Relaxed structures from a DFT study of these cases:
- Co (P63/mmc)
- pseudomorphic Co on Pt(110)

They can include metastable forms and reference structures, such as a clean host or a free molecule. Learned potentials proposed many of the starting structures, and made any amorphous part.

Whole layers (CoPt11, net moment 2 μB), relaxed in r2SCAN+rVV10 with the first 3 atoms held:
12
Lattice="2.7759 0 0 0 3.9257 0 0 0 35.9" pbc="T T F"
Pt 0 0 2
Pt 1.388 1.963 3.388
Pt 0 0 4.776
Pt 1.388 1.963 6.178
Pt 2.775 0 7.551
Pt 1.387 1.963 8.95
Pt 2.774 0 10.329
Pt 1.386 1.963 11.726
Pt 2.773 3.925 13.129
Pt 1.385 1.962 14.506
Pt 2.773 3.925 16.071
Co 1.385 1.962 17.006

Whole layers (CoPt11, net moment 2.8 μB), relaxed in PBEsol with the first 3 atoms held:
12
Lattice="2.7707 0 0 0 3.9184 0 0 0 35.8332" pbc="T T F"
Pt 0 0 1.996
Pt 1.385 1.959 3.382
Pt 0 0 4.767
Pt 1.385 1.959 6.16
Pt 2.77 0 7.536
Pt 1.384 1.959 8.931
Pt 2.769 0 10.305
Pt 1.383 1.959 11.704
Pt 2.768 0 13.095
Pt 1.382 1.959 14.467
Pt 2.768 0 16.026
Co 1.382 1.959 16.918

Whole layers (CoPt11, net moment 2.9 μB), relaxed in rev-vdW-DF2 with the first 3 atoms held:
12
Lattice="2.7964 0 0 0 3.9547 0 0 0 36.1653" pbc="T T F"
Pt 0 0 2.015
Pt 1.398 1.977 3.413
Pt 0 0 4.811
Pt 1.397 1.977 6.221
Pt 2.793 0 7.608
Pt 1.393 1.977 9.017
Pt 2.79 0 10.404
Pt 1.39 1.977 11.817
Pt 2.788 0 13.221
Pt 1.389 1.977 14.607
Pt 2.787 0 16.186
Co 1.389 1.977 17.086

Whole layers (CoPt11, net moment 3.1 μB), relaxed in RPBE with the first 3 atoms held:
12
Lattice="2.8235 0 0 0 3.993 0 0 0 36.5153" pbc="T T F"
Pt 0 0 2.034
Pt 1.412 1.997 3.446
Pt 0 0 4.858
Pt 1.411 1.997 6.282
Pt 2.822 0 7.68
Pt 1.41 1.996 9.104
Pt 2.821 0 10.504
Pt 1.409 1.996 11.932
Pt 2.82 0 13.348
Pt 1.408 1.996 14.752
Pt 2.82 0 16.347
Co 1.409 1.996 17.265

Whole layers (Co2Pt11, net moment 7.2 μB), relaxed in r2SCAN+rVV10 with the first 3 atoms held:
13
Lattice="2.7759 0 0 0 3.9257 0 0 0 35.9" pbc="T T F"
Pt 0 0 2
Pt 1.388 1.963 3.388
Pt 0 0 4.776
Pt 1.39 1.963 6.179
Pt 0.004 0 7.555
Pt 1.394 1.963 8.951
Pt 0.002 0 10.34
Pt 1.38 1.963 11.729
Pt 2.76 0 13.133
Pt 1.382 1.963 14.527
Pt 0.037 0.001 15.957
Co 1.247 1.964 17.158
Co 1.954 0.001 18.253

Whole layers (Co2Pt11, net moment 4.6 μB), relaxed in PBEsol with the first 3 atoms held:
13
Lattice="2.7707 0 0 0 3.9184 0 0 0 35.8332" pbc="T T F"
Pt 0 0 1.996
Pt 1.385 1.959 3.382
Pt 0 0 4.767
Pt 1.385 1.959 6.161
Pt 0.001 0 7.536
Pt 1.388 1.959 8.929
Pt 0.002 0 10.308
Pt 1.383 1.959 11.702
Pt 2.762 0 13.094
Pt 1.377 1.959 14.498
Pt 0.006 0 15.869
Co 1.379 1.959 17.196
Co 2.54 0 18.205

Whole layers (Co2Pt11, net moment 4.6 μB), relaxed in rev-vdW-DF2 with the first 3 atoms held:
13
Lattice="2.7964 0 0 0 3.9547 0 0 0 36.1653" pbc="T T F"
Pt 0 0 2.015
Pt 1.398 1.977 3.413
Pt 0 0 4.811
Pt 1.401 1.977 6.22
Pt 0.006 0 7.607
Pt 1.408 1.977 9.014
Pt 0.011 0 10.406
Pt 1.405 1.977 11.812
Pt 0.002 0 13.219
Pt 1.403 1.977 14.635
Pt 0.024 0 16.025
Co 1.409 1.977 17.356
Co 2.522 0 18.382

Whole layers (Co2Pt11, net moment 4.9 μB), relaxed in RPBE with the first 3 atoms held:
13
Lattice="2.8235 0 0 0 3.993 0 0 0 36.5153" pbc="T T F"
Pt 0 0 2.034
Pt 1.412 1.997 3.446
Pt 0 0 4.858
Pt 1.411 1.997 6.282
Pt 0 0 7.681
Pt 1.413 1.997 9.103
Pt 0.001 0 10.508
Pt 1.407 1.997 11.929
Pt 2.811 0 13.351
Pt 1.398 1.997 14.782
Pt 2.822 0 16.188
Co 1.402 1.997 17.534
Co 2.644 0.001 18.579

Whole layers (Co2Pt11, net moment 7.1 μB), relaxed in r2SCAN+rVV10 with the first 3 atoms held:
13
Lattice="2.7759 0 0 0 3.9257 0 0 0 35.9" pbc="T T F"
Pt 0 0 2
Pt 1.388 1.963 3.388
Pt 0 0 4.776
Pt 1.389 1.963 6.179
Pt 0.004 3.925 7.554
Pt 1.391 1.963 8.952
Pt 0.001 0.001 10.338
Pt 1.387 1.965 11.733
Pt 2.769 0 13.135
Pt 1.384 1.958 14.546
Pt 0.007 3.913 15.941
Co 1.36 1.985 17.219
Co 2.582 0.126 18.323

Whole layers (Co2Pt11, net moment 6.9 μB), relaxed in r2SCAN+rVV10 with the first 3 atoms held:
13
Lattice="2.7759 0 0 0 3.9257 0 0 0 35.9" pbc="T T F"
Pt 0 0 2
Pt 1.388 1.963 3.388
Pt 0 0 4.776
Pt 1.389 1.963 6.178
Pt 0.003 0 7.555
Pt 1.391 1.963 8.952
Pt 0.002 0.001 10.337
Pt 1.39 1.964 11.734
Pt 0.002 0.001 13.135
Pt 1.385 1.961 14.537
Pt 2.769 3.922 15.958
Co 1.253 1.967 17.185
Co 2.228 0.002 18.305

Whole layers (Co2Pt11, net moment 6.9 μB), relaxed in r2SCAN+rVV10 with the first 3 atoms held:
13
Lattice="2.7759 0 0 0 3.9257 0 0 0 35.9" pbc="T T F"
Pt 0 0 2
Pt 1.388 1.963 3.388
Pt 0 0 4.776
Pt 1.387 1.963 6.178
Pt 2.773 0 7.555
Pt 1.385 1.963 8.952
Pt 2.774 0 10.337
Pt 1.387 1.963 11.734
Pt 2.775 0 13.135
Pt 1.393 1.963 14.538
Pt 0.008 0 15.959
Co 1.525 1.963 17.186
Co 0.555 0 18.304

Whole layers (Co2Pt11, net moment 7.3 μB), relaxed in r2SCAN+rVV10 with the first 3 atoms held:
13
Lattice="2.7759 0 0 0 3.9257 0 0 0 35.9" pbc="T T F"
Pt 0 0 2
Pt 1.388 1.963 3.388
Pt 0 0 4.776
Pt 1.388 1.963 6.179
Pt 0.001 0 7.557
Pt 1.388 1.963 8.952
Pt 2.774 0 10.342
Pt 1.385 1.963 11.733
Pt 2.768 0 13.142
Pt 1.377 1.963 14.514
Pt 0.012 0 16.031
Co 1.412 1.963 17.046
Co 1.414 0 18.282

Whole layers (Co2Pt11, net moment 6.9 μB), relaxed in r2SCAN+rVV10 with the first 3 atoms held:
13
Lattice="2.7759 0 0 0 3.9257 0 0 0 35.9" pbc="T T F"
Pt 0 0 2
Pt 1.388 1.963 3.388
Pt 0 0 4.776
Pt 1.388 1.963 6.18
Pt 0.001 3.925 7.553
Pt 1.389 1.962 8.953
Pt 2.775 3.925 10.335
Pt 1.381 1.962 11.726
Pt 2.768 3.925 13.127
Pt 1.389 1.961 14.536
Pt 0.02 3.924 15.883
Co 0.173 1.962 17.474
Co 1.508 3.924 18.035

Whole layers (Co2Pt11, net moment 7.2 μB), relaxed in r2SCAN+rVV10 with the first 3 atoms held:
13
Lattice="2.7759 0 0 0 3.9257 0 0 0 35.9" pbc="T T F"
Pt 0 0 2
Pt 1.388 1.963 3.388
Pt 0 0 4.776
Pt 1.386 1.963 6.179
Pt 2.77 0 7.555
Pt 1.381 1.963 8.951
Pt 2.772 0 10.34
Pt 1.394 1.963 11.729
Pt 0.013 0 13.133
Pt 1.391 1.963 14.527
Pt 2.735 0 15.957
Co 1.524 1.963 17.157
Co 0.816 0 18.253

Whole layers (Co3Pt11, net moment 6.2 μB), relaxed in PBEsol with the first 3 atoms held:
14
Lattice="2.7707 0 0 0 3.9184 0 0 0 35.8332" pbc="T T F"
Pt 0 0 1.996
Pt 1.385 1.959 3.382
Pt 0 0 4.767
Pt 1.386 1.959 6.159
Pt 0 0 7.538
Pt 1.386 1.959 8.928
Pt 0.001 0 10.311
Pt 1.386 1.959 11.703
Pt 0.001 0 13.105
Pt 1.387 1.959 14.475
Pt 0.001 0 15.985
Co 1.387 1.959 16.975
Co 1.387 0 18.283
Co 0.001 1.959 18.865

Whole layers (Co3Pt11, net moment 6.2 μB), relaxed in rev-vdW-DF2 with the first 3 atoms held:
14
Lattice="2.7964 0 0 0 3.9547 0 0 0 36.1653" pbc="T T F"
Pt 0 0 2.015
Pt 1.398 1.977 3.413
Pt 0 0 4.811
Pt 1.398 1.977 6.218
Pt 2.796 0 7.609
Pt 1.398 1.977 9.013
Pt 2.796 0 10.409
Pt 1.398 1.977 11.813
Pt 2.796 0 13.23
Pt 1.398 1.977 14.613
Pt 0 0 16.139
Co 1.398 1.977 17.137
Co 1.398 0 18.459
Co 0 1.977 19.045

Whole layers (Co3Pt11, net moment 6.4 μB), relaxed in RPBE with the first 3 atoms held:
14
Lattice="2.8235 0 0 0 3.993 0 0 0 36.5153" pbc="T T F"
Pt 0 0 2.034
Pt 1.412 1.997 3.446
Pt 0 0 4.858
Pt 1.412 1.997 6.28
Pt 0 0 7.683
Pt 1.412 1.996 9.1
Pt 0.001 0 10.511
Pt 1.413 1.996 11.929
Pt 0.001 0 13.36
Pt 1.412 1.996 14.759
Pt 0.001 0 16.303
Co 1.412 1.996 17.318
Co 1.412 0 18.667
Co 0.001 1.996 19.262

Whole layers (Co3Pt11, net moment 5.4 μB), relaxed in r2SCAN+rVV10 with the first 3 atoms held:
14
Lattice="2.7759 0 0 0 3.9257 0 0 0 35.9" pbc="T T F"
Pt 0 0 2
Pt 1.388 1.963 3.388
Pt 0 0 4.776
Pt 1.388 1.963 6.177
Pt 0 0 7.556
Pt 1.387 1.963 8.951
Pt 2.775 0 10.34
Pt 1.387 1.963 11.734
Pt 2.775 3.925 13.146
Pt 1.388 1.962 14.523
Pt 2.775 3.925 16.041
Co 1.387 1.962 17.038
Co 1.386 3.925 18.368
Co 2.775 1.963 18.948

Whole layers (Co3Pt11, net moment 8.6 μB), relaxed in r2SCAN+rVV10 with the first 3 atoms held:
14
Lattice="2.7759 0 0 0 3.9257 0 0 0 35.9" pbc="T T F"
Pt 0 0 2
Pt 1.388 1.963 3.388
Pt 0 0 4.776
Pt 1.388 1.963 6.179
Pt 0 0 7.549
Pt 1.388 1.963 8.953
Pt 0 0 10.329
Pt 1.388 1.963 11.728
Pt 0 0 13.12
Pt 1.388 1.963 14.543
Pt 0 0 15.877
Co 0 1.963 17.41
Co 1.388 0 18.089
Co 1.388 1.963 19.362

Whole layers (Co3Pt11, net moment 8.2 μB), relaxed in r2SCAN+rVV10 with the first 3 atoms held:
14
Lattice="2.7759 0 0 0 3.9257 0 0 0 35.9" pbc="T T F"
Pt 0 0 2
Pt 1.388 1.963 3.388
Pt 0 0 4.776
Pt 1.388 1.963 6.176
Pt 0 0 7.556
Pt 1.388 1.963 8.949
Pt 0 0 10.34
Pt 1.388 1.963 11.733
Pt 0 0.001 13.145
Pt 1.387 1.963 14.522
Pt 2.771 0.001 16.038
Co 1.382 1.963 17.038
Co 1.387 0.001 18.368
Co 2.772 1.964 18.947

Whole layers (CoPt11, net moment 2.7 μB), relaxed in r2SCAN+rVV10 with the first 3 atoms held:
12
Lattice="2.7759 0 0 0 3.9257 0 0 0 35.9" pbc="T T F"
Pt 0 0 2
Pt 1.388 1.963 3.388
Pt 0 0 4.776
Pt 1.388 1.963 6.177
Pt 2.775 0 7.552
Pt 1.387 1.963 8.958
Pt 2.774 0 10.327
Pt 1.386 1.963 11.739
Pt 2.773 0 13.114
Pt 1.385 1.963 14.486
Co 2.772 0 15.809
Pt 1.383 1.963 17.063

Whole layers (CoPt11, net moment 3.1 μB), relaxed in PBEsol with the first 3 atoms held:
12
Lattice="2.7707 0 0 0 3.9184 0 0 0 35.8332" pbc="T T F"
Pt 0 0 1.996
Pt 1.385 1.959 3.382
Pt 0 0 4.767
Pt 1.385 1.959 6.162
Pt 0 0 7.536
Pt 1.385 1.959 8.938
Pt 2.77 0 10.306
Pt 1.385 1.959 11.706
Pt 2.77 0 13.093
Pt 1.385 1.959 14.428
Co 2.77 0 15.772
Pt 1.384 1.959 16.968

Whole layers (CoPt11, net moment 3.2 μB), relaxed in rev-vdW-DF2 with the first 3 atoms held:
12
Lattice="2.7964 0 0 0 3.9547 0 0 0 36.1653" pbc="T T F"
Pt 0 0 2.015
Pt 1.398 1.977 3.413
Pt 0 0 4.811
Pt 1.397 1.977 6.222
Pt 2.794 0 7.608
Pt 1.395 1.978 9.024
Pt 2.792 0 10.405
Pt 1.393 1.978 11.82
Pt 2.79 0 13.218
Pt 1.391 1.978 14.571
Co 2.789 0 15.915
Pt 1.39 1.978 17.137

Whole layers (CoPt11, net moment 3.4 μB), relaxed in RPBE with the first 3 atoms held:
12
Lattice="2.8235 0 0 0 3.993 0 0 0 36.5153" pbc="T T F"
Pt 0 0 2.034
Pt 1.412 1.997 3.446
Pt 0 0 4.858
Pt 1.412 1.997 6.283
Pt 0 0 7.68
Pt 1.412 1.997 9.111
Pt 0 0 10.504
Pt 1.412 1.997 11.934
Pt 0 0 13.34
Pt 1.412 1.997 14.718
Co 0 0 16.064
Pt 1.412 1.997 17.314
